Relaxed surfaces of FeCo2Si3 (P212121)

Miller indices refer to the conventional cell with roughly a = 13.2 Å, b = 4.4 Å, c = 4.4 Å. A slab's termination, or an adsorbate's site, needn't be the most stable one. Unless it was free, the lattice is the bulk crystal's, which may come from another functional.

A (100) slab (8 Co, 4 Fe and 12 Si atoms, net moment 1.5 μB), relaxed in r2SCAN with the first 12 atoms held:
24
Lattice="4.4032 0 0 0 4.403 0 0 0 26.1049" pbc="T T F"
Si 0.721 1.6 5.903
Co 1.536 3.812 5.928
Si 3.732 3.752 6.534
Co 2.881 1.597 6.745
Co 0.595 0.646 8.031
Si 1.509 2.893 8.058
Si 2.87 0.699 8.862
Fe 3.776 2.833 8.96
Fe 1.571 3.798 10.217
Si 0.687 1.521 10.284
Si 3.706 3.72 11.085
Co 2.81 1.581 11.182
Co 0.622 0.643 12.422
Si 1.507 2.915 12.472
Si 2.897 0.705 13.318
Co 3.772 2.85 13.356
Co 1.591 3.78 14.608
Si 0.698 1.54 14.671
Si 3.719 3.726 15.515
Fe 2.819 1.57 15.57
Fe 0.671 0.628 16.831
Si 1.623 2.868 17.101
Co 3.831 2.809 17.649
Si 2.937 0.608 17.759

A (100) slab (8 Co, 4 Fe and 12 Si atoms, net moment 1.4 μB), relaxed in r2SCAN with the first 12 atoms held:
24
Lattice="4.4032 0 0 0 4.403 0 0 0 26.1049" pbc="T T F"
Si 2.941 0.611 5.846
Co 3.836 2.81 5.956
Si 1.628 2.868 6.504
Fe 0.676 0.627 6.774
Fe 2.822 1.57 8.034
Si 3.722 3.726 8.091
Si 0.703 1.538 8.933
Co 1.597 3.779 9
Co 3.777 2.842 10.245
Si 2.898 0.712 10.29
Si 1.505 2.913 11.137
Co 0.626 0.641 11.182
Co 2.806 1.577 12.427
Si 3.708 3.721 12.497
Si 0.679 1.514 13.331
Fe 1.578 3.78 13.406
Fe 3.774 2.836 14.643
Si 2.867 0.7 14.748
Co 0.592 0.644 15.58
Si 1.505 2.888 15.565
Co 2.881 1.595 16.866
Si 3.732 3.751 17.082
Si 0.72 1.594 17.714
Co 1.535 3.807 17.69

A (100) slab with CO2H added as an adsorbate (1 C, 16 Co, 8 Fe, 1 H, 2 O and 24 Si atoms, net moment 2.5 μB), relaxed in r2SCAN with the first 24 atoms held:
52
Lattice="4.4032 4.403 0 -4.4032 4.403 0 0 0 26.1049" pbc="T T F"
Si -1.462 5.014 5.846
Si 2.941 5.014 5.846
Co -0.567 2.81 5.956
Co -0.567 7.213 5.956
Si -2.776 2.868 6.504
Si 1.628 2.868 6.504
Fe -3.728 5.03 6.774
Fe 0.676 5.03 6.774
Fe -1.581 5.973 8.034
Fe 2.822 5.973 8.034
Si -0.681 3.726 8.091
Si 3.722 3.726 8.091
Si 0.703 1.538 8.933
Si 0.703 5.94 8.933
Co -2.806 3.779 9
Co 1.597 3.779 9
Co -0.626 2.842 10.245
Co -0.626 7.245 10.245
Si -1.505 5.115 10.29
Si 2.898 5.115 10.29
Si -2.898 2.913 11.137
Si 1.505 2.913 11.137
Co 0.626 0.641 11.182
Co 0.626 5.044 11.182
Co -1.598 5.981 12.426
Co 2.803 5.98 12.423
Si -0.702 3.722 12.502
Si 3.714 3.721 12.494
Si 0.682 1.51 13.333
Si 0.677 5.923 13.335
Fe -2.834 3.782 13.397
Fe 1.589 3.783 13.412
Fe -0.612 2.829 14.631
Fe -0.647 7.243 14.645
Si -1.535 5.096 14.745
Si 2.872 5.108 14.764
Si 1.504 7.293 15.542
Co 0.583 0.646 15.591
Si 1.483 2.917 15.609
Co 0.605 5.056 15.578
Co -1.567 6.003 16.837
Co -1.506 1.606 16.875
Si -0.665 3.756 17.085
Si 3.7 3.758 17.14
Co -2.872 3.806 17.623
Si 0.687 6.034 17.688
Si 0.699 1.566 17.809
Co 1.499 3.903 17.758
C 1.236 3.204 19.438
O 0.72 2.01 19.547
H 1.885 4.601 20.471
O 1.496 3.729 20.624

A (100) slab with CO2H added as an adsorbate (1 C, 16 Co, 8 Fe, 1 H, 2 O and 24 Si atoms, net moment 1.2 μB), relaxed in r2SCAN with the first 24 atoms held:
52
Lattice="4.4032 4.403 0 -4.4032 4.403 0 0 0 26.1049" pbc="T T F"
Si 0.721 1.6 5.903
Co -2.868 3.812 5.928
Co 1.536 3.812 5.928
Si 0.721 6.003 5.903
Si -0.671 3.752 6.534
Si 3.732 3.752 6.534
Co -1.522 1.597 6.745
Co -1.522 5.999 6.745
Co 0.595 0.646 8.031
Co 0.595 5.049 8.031
Si -2.894 2.893 8.058
Si 1.509 2.893 8.058
Si -1.533 5.102 8.862
Si 2.87 5.102 8.862
Fe -0.627 2.833 8.96
Fe -0.627 7.236 8.96
Fe -2.832 3.798 10.217
Fe 1.571 3.798 10.217
Si 0.687 1.521 10.284
Si 0.687 5.924 10.284
Si -0.697 3.72 11.085
Si 3.706 3.72 11.085
Co -1.593 5.984 11.182
Co 2.81 5.984 11.182
Co 0.621 0.641 12.425
Co 0.62 5.046 12.419
Si -2.899 2.915 12.468
Si 1.505 2.912 12.476
Si -1.505 5.11 13.316
Si 2.893 5.119 13.32
Co -0.621 2.854 13.357
Co -0.638 7.25 13.361
Co -2.805 3.789 14.596
Co 1.574 3.786 14.614
Si 0.686 1.541 14.726
Si 0.709 5.935 14.664
Si -0.701 3.688 15.531
Si 3.726 3.786 15.474
Fe 2.81 5.981 15.537
Fe -1.567 6.019 15.59
Fe -3.703 5.014 16.821
Fe 0.56 5.056 16.825
Si -2.837 2.897 17.029
Si 1.493 2.872 17.112
Si 2.963 4.989 17.643
Co -0.643 7.155 17.562
Co -0.695 2.753 17.742
Si -1.632 4.938 17.874
C -0.889 3.398 19.454
O -1.463 4.565 19.613
H -0.124 2.017 20.428
O -0.544 2.868 20.614

A (100) slab with CO2H added as an adsorbate (1 C, 16 Co, 8 Fe, 1 H, 2 O and 24 Si atoms, net moment 2.5 μB), relaxed in r2SCAN with the first 24 atoms held:
52
Lattice="4.4032 4.403 0 -4.4032 4.403 0 0 0 26.1049" pbc="T T F"
Si -1.462 5.014 5.846
Si 2.941 5.014 5.846
Co -0.567 2.81 5.956
Co -0.567 7.213 5.956
Si -2.776 2.868 6.504
Si 1.628 2.868 6.504
Fe -3.728 5.03 6.774
Fe 0.676 5.03 6.774
Fe -1.581 5.973 8.034
Fe 2.822 5.973 8.034
Si -0.681 3.726 8.091
Si 3.722 3.726 8.091
Si 0.703 1.538 8.933
Si 0.703 5.94 8.933
Co -2.806 3.779 9
Co 1.597 3.779 9
Co -0.626 2.842 10.245
Co -0.626 7.245 10.245
Si -1.505 5.115 10.29
Si 2.898 5.115 10.29
Si -2.898 2.913 11.137
Si 1.505 2.913 11.137
Co 0.626 0.641 11.182
Co 0.626 5.044 11.182
Co -1.6 5.978 12.426
Co 2.805 5.982 12.427
Si -0.689 3.721 12.499
Si 3.698 3.723 12.496
Si 0.675 1.521 13.337
Si 0.681 5.912 13.331
Fe -2.822 3.783 13.414
Fe 1.572 3.784 13.396
Fe -0.651 2.841 14.649
Fe -0.604 7.241 14.627
Si -1.528 5.114 14.744
Si 2.869 5.098 14.745
Si 1.503 2.903 15.535
Co 0.604 0.643 15.591
Si -2.905 2.92 15.616
Co 0.584 5.064 15.585
Co -1.562 1.582 16.848
Co -1.52 6.002 16.843
Si 3.714 3.735 17.07
Si -0.724 3.754 17.065
Co 1.513 3.805 17.595
Si 0.684 1.653 17.662
Co -2.919 3.885 17.759
Si 0.689 6.011 17.782
O 0.543 6.034 19.579
O -2.854 3.639 19.695
C 1.073 7.022 20.214
H 1.087 6.92 21.303

A (100) slab with CO2H added as an adsorbate (1 C, 16 Co, 8 Fe, 1 H, 2 O and 24 Si atoms, net moment 1.1 μB), relaxed in r2SCAN with the first 24 atoms held:
52
Lattice="4.4032 4.403 0 -4.4032 4.403 0 0 0 26.1049" pbc="T T F"
Si 0.721 1.6 5.903
Co -2.868 3.812 5.928
Co 1.536 3.812 5.928
Si 0.721 6.003 5.903
Si -0.671 3.752 6.534
Si 3.732 3.752 6.534
Co -1.522 1.597 6.745
Co -1.522 5.999 6.745
Co 0.595 0.646 8.031
Co 0.595 5.049 8.031
Si -2.894 2.893 8.058
Si 1.509 2.893 8.058
Si -1.533 5.102 8.862
Si 2.87 5.102 8.862
Fe -0.627 2.833 8.96
Fe -0.627 7.236 8.96
Fe -2.832 3.798 10.217
Fe 1.571 3.798 10.217
Si 0.687 1.521 10.284
Si 0.687 5.924 10.284
Si -0.697 3.72 11.085
Si 3.706 3.72 11.085
Co -1.593 5.984 11.182
Co 2.81 5.984 11.182
Co 0.623 0.643 12.423
Co 0.622 5.043 12.428
Si -2.899 2.912 12.475
Si 1.504 2.914 12.467
Si -1.512 5.121 13.319
Si 2.899 5.107 13.311
Co -0.639 2.844 13.361
Co -0.623 7.258 13.359
Co -2.827 3.783 14.619
Co 1.607 3.784 14.601
Si 0.712 1.531 14.668
Si 0.691 5.941 14.709
Si -0.672 3.778 15.46
Fe -1.59 5.989 15.549
Si -0.691 8.09 15.538
Fe -1.563 1.605 15.588
Fe 0.563 0.662 16.832
Fe 0.689 5.018 16.789
Si 1.549 2.905 17.029
Si 1.475 7.271 17.053
Co -0.656 2.753 17.537
Si -1.456 4.959 17.614
Co -0.703 7.154 17.747
Si 2.765 4.909 17.851
O 2.744 4.927 19.645
O -0.53 7.385 19.689
C 3.369 3.968 20.241
H 3.436 4.067 21.329
